Relaxed structures from a DFT study of these cases:
- GeH4 adsorbed on methylated amorphous SiO2 (a model of SiOCH), with 2.8 Si-CH3 and 1.4 OH per nm²
- the reaction O-H* + GeH4 → O-GeH3* + H2 on methylated amorphous SiO2 (a model of SiOCH), with 2.8 Si-CH3 and 1.4 OH per nm²
- the reaction GeH4 → GeH3* + H* (with the H going to the surface's O, opening one of the surface's Si-O bonds) on methylated amorphous SiO2 (a model of SiOCH), with 2.8 Si-CH3 and 1.4 OH per nm²

They can include metastable forms and reference structures, such as a clean host or a free molecule. Learned potentials proposed many of the starting structures, and made any amorphous part.

A slab (C4GeH24O56Si29), relaxed in r2SCAN+rVV10 with the first 34 atoms held:
114
Lattice="12.0481 0 0 -0.1842 12.0409 0 0 0 27.5" pbc="T T F"
H 6.495 8.504 6
H 1.397 2.37 6.221
H 5.891 4.253 6.189
H 11.44 11.547 6.236
O 0.269 11.59 6.618
O 0.771 2.226 6.933
O 8.161 3.645 7.092
H 10.634 4.226 7.212
Si 6.606 3.958 7.436
Si 6.571 8.685 7.449
Si 0.771 0.764 7.654
O 7.192 10.182 7.744
H 2.94 4.14 7.884
Si 9.444 3.98 8.027
O 5.941 2.668 8.148
O 7.549 7.546 8.092
O 5.076 8.57 8.086
O 2.237 0.405 8.21
O 6.488 5.182 8.481
O 9.145 0.083 8.704
O 11.695 0.874 8.784
O 9.067 5.368 8.81
O 3.884 10.753 8.875
O 9.703 2.679 8.951
Si 7.654 6.183 8.968
Si 7.948 10.878 9
Si 3.326 0.06 9.346
Si 10.2 1.178 9.301
Si 4.285 9.267 9.312
O 8.806 9.659 9.647
O 2.968 8.441 9.835
O 6.863 11.426 10.101
O 5.329 9.28 10.562
O 2.308 11.819 10.685
Si 3.015 4.302 9.33
O 3.017 5.896 9.472
O 4.474 1.163 9.662
Si 5.366 2.514 9.67
O 4.38 3.743 9.991
O 1.795 3.608 10.144
O 7.303 6.464 10.515
Si 2.85 7.025 10.584
O 6.533 2.625 10.814
O 10.327 1.089 10.903
Si 9.202 9.479 11.212
O 1.409 6.791 11.295
O 11.721 3.272 11.538
O 10.683 10.02 11.475
O 4.134 7.037 11.589
Si 1.292 3.32 11.658
O 9.016 7.966 11.719
Si 7.095 11.468 11.715
Si 10.466 2.338 11.924
O 9.039 3.159 11.867
Si 4.967 8.407 11.922
Si 7.579 2.412 12.038
Si 7.67 7.092 11.951
Si 2.002 0.295 12.13
O 7.939 0.847 12.065
O 8.178 10.352 12.095
O 1.954 1.929 12.194
O 0.313 11.828 12.329
O 6.408 7.968 12.518
O 1.688 4.571 12.644
O 5.867 11.271 12.745
Si 1.162 6.122 12.76
Si 11.438 10.598 12.78
O 3.977 9.261 12.869
O 7.995 5.961 13.032
O 0.279 9.349 13.283
O 2.736 11.629 13.262
O 10.763 1.82 13.413
O 11.703 6.121 13.366
O 7.084 2.758 13.544
H 9.212 3.895 13.747
O 1.933 7.17 13.749
O 10.399 11.232 13.871
Si 3.353 10.291 13.96
H 4.127 2.714 14.077
Si 1.139 8.482 14.351
Si 5.969 11.245 14.411
Si 10.334 0.685 14.488
O 9.171 4.287 14.629
Si 8.496 5.779 14.572
H 7.061 9.108 14.692
H 8.277 10.376 14.727
O 6.249 0.723 14.937
O 8.8 1.028 14.854
Si 7.393 1.867 14.914
Si 11.294 6.493 14.938
O 9.703 6.821 14.944
O 2.265 9.506 14.881
O 4.53 10.729 14.949
C 7.271 10.118 15.045
H 1.876 2.564 15.145
Ge 3.301 3.075 15.297
H 6.219 5.488 15.423
O 0.059 7.859 15.383
H 3.275 4.592 15.46
H 11.452 4.177 15.717
C 7.096 6.061 15.726
H 6.825 7.118 15.71
O 11.286 0.748 15.795
C 11.801 5.143 16.081
H 7.235 10.115 16.138
H 0.842 5.119 16.165
H 11.267 1.541 16.332
H 3.923 2.46 16.544
C 7.253 2.783 16.497
H 6.373 3.424 16.52
H 8.132 3.383 16.714
H 7.346 5.801 16.755
H 11.395 5.311 17.081
H 7.13 2.035 17.285

A slab (C4GeH24O56Si29), relaxed in r2SCAN+rVV10 with the first 34 atoms held:
114
Lattice="12.0481 0 0 -0.1842 12.0409 0 0 0 27.5" pbc="T T F"
H 6.495 8.504 6
H 1.397 2.37 6.221
H 5.891 4.253 6.189
H 11.44 11.547 6.236
O 0.269 11.59 6.618
O 0.771 2.226 6.933
O 8.161 3.645 7.092
H 10.634 4.226 7.212
Si 6.606 3.958 7.436
Si 6.571 8.685 7.449
Si 0.771 0.764 7.654
O 7.192 10.182 7.744
H 2.94 4.14 7.884
Si 9.444 3.98 8.027
O 5.941 2.668 8.148
O 7.549 7.546 8.092
O 5.076 8.57 8.086
O 2.237 0.405 8.21
O 6.488 5.182 8.481
O 9.145 0.083 8.704
O 11.695 0.874 8.784
O 9.067 5.368 8.81
O 3.884 10.753 8.875
O 9.703 2.679 8.951
Si 7.654 6.183 8.968
Si 7.948 10.878 9
Si 3.326 0.06 9.346
Si 10.2 1.178 9.301
Si 4.285 9.267 9.312
O 8.806 9.659 9.647
O 2.968 8.441 9.835
O 6.863 11.426 10.101
O 5.329 9.28 10.562
O 2.308 11.819 10.685
Si 3.016 4.302 9.33
O 3.02 5.897 9.467
O 4.473 1.163 9.662
Si 5.367 2.514 9.67
O 4.381 3.743 9.991
O 1.796 3.612 10.148
O 7.305 6.466 10.516
Si 2.851 7.024 10.582
O 6.536 2.627 10.81
O 10.327 1.09 10.904
Si 9.2 9.482 11.213
O 1.409 6.786 11.29
O 11.723 3.268 11.542
O 10.676 10.036 11.481
O 4.134 7.035 11.588
Si 1.295 3.323 11.662
O 9.018 7.969 11.72
Si 7.092 11.467 11.715
Si 10.468 2.334 11.93
O 9.039 3.154 11.877
Si 4.966 8.405 11.92
Si 7.576 2.41 12.039
Si 7.671 7.094 11.953
Si 2.005 0.297 12.128
O 7.935 0.846 12.061
O 8.174 10.351 12.098
O 1.962 1.931 12.195
O 0.319 11.831 12.339
O 6.406 7.97 12.518
O 1.69 4.573 12.649
O 5.862 11.268 12.744
Si 1.16 6.122 12.757
Si 11.431 10.606 12.787
O 3.969 9.259 12.861
O 7.994 5.965 13.036
O 0.266 9.351 13.287
O 2.738 11.636 13.268
O 10.772 1.814 13.416
O 11.701 6.124 13.361
O 7.064 2.754 13.538
H 9.208 3.895 13.738
O 1.933 7.177 13.741
O 10.414 11.249 13.893
Si 3.351 10.287 13.955
H 3.944 2.606 14.339
Si 1.13 8.48 14.348
Si 5.967 11.242 14.411
Si 10.315 0.707 14.508
O 9.155 4.277 14.625
Si 8.495 5.773 14.577
H 7.065 9.109 14.699
H 8.278 10.381 14.727
O 8.773 1.017 14.837
O 6.229 0.722 14.934
Si 7.374 1.867 14.912
Si 11.298 6.479 14.941
O 2.254 9.512 14.876
O 4.53 10.714 14.947
O 9.708 6.808 14.95
C 7.273 10.122 15.048
H 1.618 2.248 15.137
O 0.06 7.852 15.384
H 6.229 5.463 15.454
Ge 3.074 2.413 15.566
C 7.1 6.057 15.736
H 6.813 7.11 15.703
H 11.422 4.164 15.767
H 0.028 0.786 15.899
O 11.123 0.901 15.895
H 0.868 5.068 16.086
C 11.825 5.129 16.071
H 7.239 10.124 16.14
H 3.509 1.183 16.344
C 7.218 2.776 16.496
H 6.307 3.374 16.529
H 3.165 3.641 16.463
H 8.072 3.413 16.706
H 7.367 5.821 16.766
H 11.497 5.334 17.092
H 7.143 2.021 17.283

A slab (C4GeH24O56Si29), relaxed in r2SCAN+rVV10 with the first 34 atoms held:
114
Lattice="12.0481 0 0 -0.1842 12.0409 0 0 0 27.5" pbc="T T F"
H 6.495 8.504 6
H 1.397 2.37 6.221
H 5.891 4.253 6.189
H 11.44 11.547 6.236
O 0.269 11.59 6.618
O 0.771 2.226 6.933
O 8.161 3.645 7.092
H 10.634 4.226 7.212
Si 6.606 3.958 7.436
Si 6.571 8.685 7.449
Si 0.771 0.764 7.654
O 7.192 10.182 7.744
H 2.94 4.14 7.884
Si 9.444 3.98 8.027
O 5.941 2.668 8.148
O 7.549 7.546 8.092
O 5.076 8.57 8.086
O 2.237 0.405 8.21
O 6.488 5.182 8.481
O 9.145 0.083 8.704
O 11.695 0.874 8.784
O 9.067 5.368 8.81
O 3.884 10.753 8.875
O 9.703 2.679 8.951
Si 7.654 6.183 8.968
Si 7.948 10.878 9
Si 3.326 0.06 9.346
Si 10.2 1.178 9.301
Si 4.285 9.267 9.312
O 8.806 9.659 9.647
O 2.968 8.441 9.835
O 6.863 11.426 10.101
O 5.329 9.28 10.562
O 2.308 11.819 10.685
Si 3.016 4.302 9.33
O 3.021 5.897 9.469
O 4.474 1.163 9.661
Si 5.366 2.514 9.67
O 4.381 3.743 9.992
O 1.795 3.613 10.147
O 7.303 6.465 10.515
Si 2.852 7.025 10.583
O 6.534 2.624 10.811
O 10.326 1.09 10.904
Si 9.203 9.479 11.212
O 1.411 6.788 11.293
O 11.722 3.271 11.54
O 10.683 10.023 11.476
O 4.134 7.037 11.589
Si 1.294 3.322 11.661
O 9.017 7.966 11.72
Si 7.095 11.467 11.714
Si 10.466 2.338 11.925
O 9.038 3.159 11.866
Si 4.967 8.407 11.921
Si 7.579 2.412 12.036
Si 7.67 7.092 11.951
Si 2.002 0.295 12.13
O 7.936 0.847 12.067
O 8.179 10.352 12.095
O 1.957 1.929 12.194
O 0.313 11.83 12.332
O 6.408 7.969 12.518
O 1.686 4.573 12.65
O 5.865 11.265 12.742
Si 1.16 6.123 12.759
Si 11.435 10.601 12.783
O 3.975 9.259 12.868
O 7.995 5.961 13.033
O 0.274 9.351 13.287
O 2.737 11.63 13.263
O 10.76 1.823 13.415
O 11.699 6.125 13.361
O 7.079 2.761 13.54
O 1.931 7.172 13.748
H 9.208 3.892 13.754
O 10.394 11.236 13.871
Si 3.352 10.289 13.959
H 4.1 2.757 14.126
Si 1.135 8.482 14.353
Si 5.969 11.242 14.408
Si 10.329 0.689 14.49
O 9.161 4.285 14.636
Si 8.493 5.78 14.575
H 7.062 9.106 14.703
H 8.278 10.374 14.718
O 6.246 0.721 14.928
O 8.797 1.037 14.861
Si 7.384 1.87 14.911
Si 11.293 6.491 14.935
O 9.702 6.818 14.947
O 2.264 9.505 14.881
O 4.531 10.725 14.948
C 7.274 10.12 15.046
H 1.821 2.485 15.112
Ge 3.265 2.876 15.388
H 6.213 5.494 15.423
O 0.058 7.855 15.385
H 11.459 4.17 15.691
C 7.092 6.065 15.726
H 6.825 7.124 15.71
O 11.282 0.748 15.797
H 3.3 4.323 15.873
H 0.847 5.11 16.148
C 11.807 5.132 16.066
H 7.245 10.127 16.138
H 11.265 1.542 16.334
H 3.835 1.979 16.476
C 7.218 2.786 16.49
H 6.329 3.417 16.498
H 8.086 3.399 16.717
H 7.342 5.804 16.755
H 11.4 5.288 17.068
H 7.093 2.04 17.279

A slab (C4GeH24O56Si29), relaxed in r2SCAN+rVV10 with the first 34 atoms held:
114
Lattice="12.0481 0 0 -0.1842 12.0409 0 0 0 27.5" pbc="T T F"
H 6.495 8.504 6
H 1.397 2.37 6.221
H 5.891 4.253 6.189
H 11.44 11.547 6.236
O 0.269 11.59 6.618
O 0.771 2.226 6.933
O 8.161 3.645 7.092
H 10.634 4.226 7.212
Si 6.606 3.958 7.436
Si 6.571 8.685 7.449
Si 0.771 0.764 7.654
O 7.192 10.182 7.744
H 2.94 4.14 7.884
Si 9.444 3.98 8.027
O 5.941 2.668 8.148
O 7.549 7.546 8.092
O 5.076 8.57 8.086
O 2.237 0.405 8.21
O 6.488 5.182 8.481
O 9.145 0.083 8.704
O 11.695 0.874 8.784
O 9.067 5.368 8.81
O 3.884 10.753 8.875
O 9.703 2.679 8.951
Si 7.654 6.183 8.968
Si 7.948 10.878 9
Si 3.326 0.06 9.346
Si 10.2 1.178 9.301
Si 4.285 9.267 9.312
O 8.806 9.659 9.647
O 2.968 8.441 9.835
O 6.863 11.426 10.101
O 5.329 9.28 10.562
O 2.308 11.819 10.685
Si 3.014 4.3 9.331
O 3.009 5.894 9.474
O 4.473 1.164 9.663
Si 5.367 2.515 9.671
O 4.381 3.744 9.99
O 1.798 3.603 10.149
O 7.303 6.467 10.514
Si 2.846 7.026 10.586
O 6.536 2.628 10.812
O 10.326 1.087 10.904
Si 9.2 9.482 11.213
O 1.406 6.796 11.3
O 11.728 3.259 11.549
O 10.678 10.033 11.475
O 4.132 7.036 11.588
Si 1.299 3.32 11.666
O 9.017 7.969 11.72
Si 7.092 11.468 11.715
Si 10.469 2.328 11.934
O 9.043 3.152 11.879
Si 4.967 8.405 11.92
Si 7.578 2.412 12.041
Si 7.671 7.093 11.951
Si 2.005 0.298 12.127
O 7.934 0.847 12.063
O 8.177 10.353 12.098
O 1.972 1.932 12.204
O 0.314 11.84 12.331
O 6.407 7.969 12.518
O 1.691 4.577 12.645
O 5.863 11.268 12.745
Si 1.158 6.123 12.764
Si 11.438 10.607 12.778
O 3.973 9.256 12.867
O 7.995 5.959 13.028
O 0.288 9.359 13.268
O 2.733 11.626 13.262
O 10.769 1.806 13.42
O 11.701 6.119 13.375
O 7.07 2.756 13.543
H 9.225 3.897 13.747
O 1.931 7.174 13.752
O 10.421 11.238 13.89
Si 3.352 10.287 13.958
Si 1.133 8.486 14.345
Si 5.967 11.244 14.412
Si 10.319 0.694 14.51
O 9.169 4.288 14.629
Si 8.494 5.777 14.571
H 7.07 9.111 14.678
H 8.277 10.387 14.744
O 8.778 1.017 14.841
H 3.847 2.244 14.775
O 6.234 0.722 14.936
Si 7.38 1.867 14.916
Si 11.287 6.499 14.946
O 9.696 6.826 14.94
O 2.257 9.513 14.881
O 4.528 10.721 14.949
H 1.401 2.675 15.007
C 7.269 10.118 15.047
H 6.23 5.441 15.43
O 0.046 7.878 15.374
Ge 2.656 2.184 15.711
C 7.087 6.051 15.718
H 6.783 7.098 15.671
H 11.404 4.204 15.84
H -0.007 0.575 15.945
O 11.13 0.871 15.897
H 0.844 5.121 16.149
C 11.801 5.179 16.116
H 7.22 10.101 16.138
H 2.422 0.742 16.158
C 7.228 2.775 16.5
H 6.3 3.345 16.545
H 8.068 3.435 16.695
H 7.343 5.827 16.754
H 2.905 3.041 16.945
H 11.459 5.419 17.126
H 7.188 2.019 17.288

A slab (C4GeH24O56Si29), relaxed in r2SCAN+rVV10 with the first 34 atoms held:
114
Lattice="12.0481 0 0 -0.1842 12.0409 0 0 0 27.5" pbc="T T F"
H 6.495 8.504 6
H 1.397 2.37 6.221
H 5.891 4.253 6.189
H 11.44 11.547 6.236
O 0.269 11.59 6.618
O 0.771 2.226 6.933
O 8.161 3.645 7.092
H 10.634 4.226 7.212
Si 6.606 3.958 7.436
Si 6.571 8.685 7.449
Si 0.771 0.764 7.654
O 7.192 10.182 7.744
H 2.94 4.14 7.884
Si 9.444 3.98 8.027
O 5.941 2.668 8.148
O 7.549 7.546 8.092
O 5.076 8.57 8.086
O 2.237 0.405 8.21
O 6.488 5.182 8.481
O 9.145 0.083 8.704
O 11.695 0.874 8.784
O 9.067 5.368 8.81
O 3.884 10.753 8.875
O 9.703 2.679 8.951
Si 7.654 6.183 8.968
Si 7.948 10.878 9
Si 3.326 0.06 9.346
Si 10.2 1.178 9.301
Si 4.285 9.267 9.312
O 8.806 9.659 9.647
O 2.968 8.441 9.835
O 6.863 11.426 10.101
O 5.329 9.28 10.562
O 2.308 11.819 10.685
Si 3.015 4.302 9.33
O 3.018 5.897 9.47
O 4.473 1.163 9.663
Si 5.366 2.515 9.67
O 4.38 3.742 9.991
O 1.794 3.612 10.146
O 7.304 6.467 10.515
Si 2.85 7.025 10.584
O 6.535 2.628 10.811
O 10.327 1.089 10.903
Si 9.2 9.482 11.213
O 1.41 6.788 11.296
O 11.722 3.269 11.542
O 10.676 10.035 11.479
O 4.133 7.036 11.589
Si 1.293 3.322 11.66
O 9.018 7.969 11.719
Si 7.091 11.468 11.715
Si 10.468 2.333 11.93
O 9.041 3.154 11.877
Si 4.967 8.405 11.92
Si 7.577 2.412 12.039
Si 7.672 7.093 11.951
Si 2.005 0.298 12.128
O 7.935 0.847 12.061
O 8.175 10.353 12.098
O 1.958 1.93 12.193
O 0.319 11.83 12.337
O 6.408 7.969 12.518
O 1.691 4.571 12.648
O 5.863 11.27 12.745
Si 1.162 6.12 12.763
Si 11.435 10.603 12.784
O 3.973 9.259 12.865
O 7.999 5.963 13.03
O 0.274 9.348 13.279
O 2.737 11.634 13.267
O 10.774 1.809 13.415
O 11.704 6.121 13.369
O 7.069 2.757 13.54
H 9.211 3.897 13.741
O 1.936 7.174 13.747
O 10.422 11.242 13.897
Si 3.353 10.289 13.956
H 4.082 2.66 14.128
Si 1.133 8.479 14.347
Si 5.967 11.247 14.413
Si 10.319 0.702 14.507
O 9.162 4.282 14.626
Si 8.496 5.776 14.574
H 7.067 9.113 14.69
H 8.276 10.387 14.738
O 8.778 1.021 14.834
O 6.235 0.725 14.936
Si 7.38 1.87 14.914
Si 11.295 6.485 14.946
O 9.704 6.815 14.949
O 2.255 9.514 14.876
O 4.528 10.722 14.949
C 7.269 10.123 15.049
H 1.803 2.426 15.117
Ge 3.242 2.852 15.377
H 6.22 5.468 15.412
O 0.058 7.859 15.383
C 7.085 6.058 15.716
H 6.799 7.111 15.679
H 11.433 4.171 15.778
H 3.252 4.325 15.772
O 11.127 0.892 15.895
H 12.036 0.596 15.951
H 0.854 5.101 16.139
C 11.811 5.144 16.091
H 7.227 10.115 16.141
H 3.811 2.026 16.521
C 7.239 2.78 16.499
H 6.349 3.408 16.531
H 8.113 3.388 16.712
H 7.328 5.817 16.751
H 11.449 5.345 17.102
H 7.136 2.026 17.282

A slab (C4GeH24O56Si29), relaxed in r2SCAN+rVV10 with the first 34 atoms held:
114
Lattice="12.0481 0 0 -0.1842 12.0409 0 0 0 27.5" pbc="T T F"
H 6.495 8.504 6
H 1.397 2.37 6.221
H 5.891 4.253 6.189
H 11.44 11.547 6.236
O 0.269 11.59 6.618
O 0.771 2.226 6.933
O 8.161 3.645 7.092
H 10.634 4.226 7.212
Si 6.606 3.958 7.436
Si 6.571 8.685 7.449
Si 0.771 0.764 7.654
O 7.192 10.182 7.744
H 2.94 4.14 7.884
Si 9.444 3.98 8.027
O 5.941 2.668 8.148
O 7.549 7.546 8.092
O 5.076 8.57 8.086
O 2.237 0.405 8.21
O 6.488 5.182 8.481
O 9.145 0.083 8.704
O 11.695 0.874 8.784
O 9.067 5.368 8.81
O 3.884 10.753 8.875
O 9.703 2.679 8.951
Si 7.654 6.183 8.968
Si 7.948 10.878 9
Si 3.326 0.06 9.346
Si 10.2 1.178 9.301
Si 4.285 9.267 9.312
O 8.806 9.659 9.647
O 2.968 8.441 9.835
O 6.863 11.426 10.101
O 5.329 9.28 10.562
O 2.308 11.819 10.685
Si 3.015 4.298 9.331
O 3.012 5.893 9.469
O 4.473 1.164 9.663
Si 5.367 2.515 9.67
O 4.383 3.745 9.99
O 1.803 3.599 10.153
O 7.307 6.464 10.515
Si 2.85 7.023 10.581
O 6.538 2.628 10.809
O 10.324 1.085 10.903
Si 9.2 9.484 11.213
O 1.409 6.791 11.292
O 11.728 3.256 11.545
O 10.676 10.037 11.481
O 4.136 7.033 11.583
Si 1.299 3.316 11.668
O 9.021 7.969 11.719
Si 7.09 11.468 11.715
Si 10.469 2.328 11.932
O 9.043 3.152 11.875
Si 4.972 8.4 11.919
Si 7.578 2.413 12.038
Si 7.678 7.091 11.951
Si 2.007 0.295 12.13
O 7.932 0.847 12.064
O 8.173 10.352 12.098
O 1.969 1.929 12.216
O 0.316 11.837 12.337
O 6.412 7.964 12.516
O 1.686 4.574 12.647
O 5.86 11.27 12.744
Si 1.156 6.122 12.756
Si 11.434 10.608 12.786
O 3.983 9.245 12.875
O 8.006 5.96 13.031
O 0.277 9.357 13.282
O 2.74 11.612 13.252
O 10.766 1.809 13.419
O 11.696 6.128 13.357
O 7.067 2.762 13.538
H 9.22 3.888 13.744
O 1.93 7.173 13.743
O 10.418 11.244 13.897
Si 3.353 10.278 13.957
Si 1.131 8.479 14.347
Si 5.96 11.253 14.41
Si 10.312 0.702 14.513
O 9.166 4.276 14.627
Si 8.499 5.769 14.574
H 7.062 9.122 14.684
H 8.27 10.397 14.745
O 8.768 1.02 14.835
O 6.219 0.734 14.928
Si 7.372 1.873 14.911
H 3.335 2.294 14.893
Si 11.298 6.481 14.938
O 2.259 9.503 14.88
O 9.707 6.806 14.955
C 7.262 10.13 15.05
O 4.521 10.729 14.952
H 6.232 5.442 15.429
O 0.054 7.858 15.38
C 7.091 6.049 15.718
H 6.79 7.098 15.667
H 11.438 4.166 15.77
H 2.038 0.448 15.927
O 11.118 0.895 15.899
H 12.032 0.605 15.958
H 0.886 5.076 16.055
C 11.843 5.133 16.063
H 7.213 10.117 16.141
Ge 2.833 1.724 16.208
C 7.224 2.776 16.499
H 6.301 3.353 16.548
H 8.068 3.43 16.697
H 7.344 5.828 16.755
H 1.902 2.719 16.886
H 3.988 1.379 17.13
H 11.536 5.34 17.09
H 7.178 2.017 17.283

A slab (C4H20O56Si29), relaxed in r2SCAN+rVV10 with the first 34 atoms held:
109
Lattice="12.0481 0 0 -0.1842 12.0409 0 0 0 27.5" pbc="T T F"
H 6.495 8.504 6
H 1.397 2.37 6.221
H 5.891 4.253 6.189
H 11.44 11.547 6.236
O 0.269 11.59 6.618
O 0.771 2.226 6.933
O 8.161 3.645 7.092
H 10.634 4.226 7.212
Si 6.606 3.958 7.436
Si 6.571 8.685 7.449
Si 0.771 0.764 7.654
O 7.192 10.182 7.744
H 2.94 4.14 7.884
Si 9.444 3.98 8.027
O 5.941 2.668 8.148
O 7.549 7.546 8.092
O 5.076 8.57 8.086
O 2.237 0.405 8.21
O 6.488 5.182 8.481
O 9.145 0.083 8.704
O 11.695 0.874 8.784
O 9.067 5.368 8.81
O 3.884 10.753 8.875
O 9.703 2.679 8.951
Si 7.654 6.183 8.968
Si 7.948 10.878 9
Si 3.326 0.06 9.346
Si 10.2 1.178 9.301
Si 4.285 9.267 9.312
O 8.806 9.659 9.647
O 2.968 8.441 9.835
O 6.863 11.426 10.101
O 5.329 9.28 10.562
O 2.308 11.819 10.685
Si 3.013 4.297 9.331
O 3.008 5.892 9.47
O 4.473 1.164 9.663
Si 5.367 2.515 9.67
O 4.382 3.745 9.99
O 1.8 3.595 10.151
O 7.306 6.466 10.516
Si 2.849 7.024 10.582
O 6.538 2.63 10.808
O 10.324 1.084 10.904
Si 9.202 9.482 11.212
O 1.408 6.795 11.295
O 11.728 3.254 11.55
O 10.682 10.029 11.474
O 4.136 7.032 11.582
Si 1.3 3.314 11.668
O 9.019 7.97 11.721
Si 7.092 11.467 11.715
Si 10.469 2.325 11.934
O 9.044 3.151 11.878
Si 4.968 8.402 11.918
Si 7.577 2.414 12.038
Si 7.674 7.093 11.952
Si 2.008 0.295 12.132
O 7.93 0.848 12.062
O 8.181 10.356 12.097
O 1.97 1.928 12.216
O 0.318 11.832 12.334
O 6.409 7.968 12.517
O 1.689 4.574 12.644
O 5.863 11.262 12.744
Si 1.16 6.121 12.756
Si 11.44 10.599 12.777
O 3.972 9.248 12.866
O 8 5.964 13.034
O 0.283 9.349 13.275
O 2.736 11.619 13.264
O 10.765 1.8 13.42
O 11.7 6.126 13.359
O 7.066 2.761 13.537
H 9.217 3.893 13.736
O 1.935 7.168 13.746
O 10.422 11.229 13.892
Si 3.354 10.28 13.957
Si 1.136 8.476 14.345
Si 5.963 11.248 14.411
Si 10.309 0.686 14.504
O 9.168 4.278 14.621
Si 8.5 5.77 14.575
H 7.055 9.115 14.717
H 8.275 10.38 14.721
O 8.768 1.012 14.826
O 6.218 0.73 14.925
Si 7.372 1.867 14.907
Si 11.3 6.482 14.939
O 2.258 9.505 14.881
O 4.53 10.711 14.949
O 9.709 6.808 14.954
C 7.271 10.131 15.053
H 6.23 5.46 15.431
O 0.056 7.86 15.378
C 7.099 6.048 15.727
H 6.816 7.103 15.7
H 11.432 4.17 15.773
O 11.126 0.867 15.889
H 11.944 0.385 16.009
H 0.88 5.075 16.074
C 11.837 5.136 16.07
H 7.245 10.144 16.145
C 7.24 2.77 16.496
H 6.329 3.365 16.548
H 8.098 3.405 16.694
H 7.355 5.802 16.758
H 11.518 5.345 17.093
H 7.18 2.01 17.28

A slab (C4H20O56Si29), relaxed in r2SCAN+rVV10 with the first 34 atoms held:
109
Lattice="12.0481 0 0 -0.1842 12.0409 0 0 0 27.5" pbc="T T F"
H 6.495 8.504 6
H 1.397 2.37 6.221
H 5.891 4.253 6.189
H 11.44 11.547 6.236
O 0.269 11.59 6.618
O 0.771 2.226 6.933
O 8.161 3.645 7.092
H 10.634 4.226 7.212
Si 6.606 3.958 7.436
Si 6.571 8.685 7.449
Si 0.771 0.764 7.654
O 7.192 10.182 7.744
H 2.94 4.14 7.884
Si 9.444 3.98 8.027
O 5.941 2.668 8.148
O 7.549 7.546 8.092
O 5.076 8.57 8.086
O 2.237 0.405 8.21
O 6.488 5.182 8.481
O 9.145 0.083 8.704
O 11.695 0.874 8.784
O 9.067 5.368 8.81
O 3.884 10.753 8.875
O 9.703 2.679 8.951
Si 7.654 6.183 8.968
Si 7.948 10.878 9
Si 3.326 0.06 9.346
Si 10.2 1.178 9.301
Si 4.285 9.267 9.312
O 8.806 9.659 9.647
O 2.968 8.441 9.835
O 6.863 11.426 10.101
O 5.329 9.28 10.562
O 2.308 11.819 10.685
Si 3.013 4.297 9.331
O 3.009 5.892 9.47
O 4.473 1.164 9.663
Si 5.367 2.515 9.67
O 4.382 3.745 9.99
O 1.8 3.596 10.151
O 7.307 6.466 10.516
Si 2.849 7.024 10.581
O 6.538 2.63 10.806
O 10.324 1.085 10.904
Si 9.202 9.483 11.212
O 1.408 6.793 11.292
O 11.729 3.254 11.55
O 10.68 10.032 11.478
O 4.137 7.031 11.582
Si 1.3 3.314 11.668
O 9.02 7.971 11.72
Si 7.091 11.467 11.715
Si 10.468 2.326 11.934
O 9.043 3.151 11.877
Si 4.969 8.401 11.918
Si 7.576 2.414 12.037
Si 7.675 7.093 11.952
Si 2.009 0.294 12.132
O 7.929 0.849 12.062
O 8.18 10.356 12.097
O 1.971 1.928 12.215
O 0.319 11.832 12.337
O 6.409 7.967 12.517
O 1.689 4.574 12.643
O 5.862 11.263 12.743
Si 1.159 6.12 12.755
Si 11.438 10.602 12.782
O 3.973 9.247 12.866
O 8.003 5.964 13.033
O 0.279 9.351 13.281
O 2.738 11.617 13.263
O 10.764 1.801 13.42
O 11.7 6.125 13.358
O 7.063 2.764 13.535
H 9.212 3.89 13.738
O 1.934 7.169 13.744
O 10.421 11.233 13.897
Si 3.355 10.278 13.957
Si 1.135 8.475 14.346
Si 5.962 11.25 14.41
Si 10.303 0.691 14.506
O 9.166 4.277 14.623
Si 8.5 5.77 14.575
H 7.059 9.121 14.715
H 8.276 10.388 14.723
O 8.761 1.015 14.823
O 6.213 0.734 14.922
Si 7.366 1.871 14.906
Si 11.301 6.478 14.939
O 2.259 9.503 14.88
O 4.531 10.71 14.949
O 9.71 6.805 14.956
C 7.272 10.136 15.053
H 6.23 5.46 15.431
O 0.059 7.855 15.38
C 7.097 6.052 15.724
H 6.81 7.105 15.688
H 11.434 4.163 15.765
O 11.108 0.877 15.898
H 11.949 0.433 16.01
H 0.882 5.069 16.07
C 11.839 5.129 16.065
H 7.244 10.148 16.145
C 7.231 2.772 16.495
H 6.315 3.361 16.547
H 8.084 3.414 16.693
H 7.351 5.815 16.757
H 11.519 5.333 17.089
H 7.178 2.012 17.278
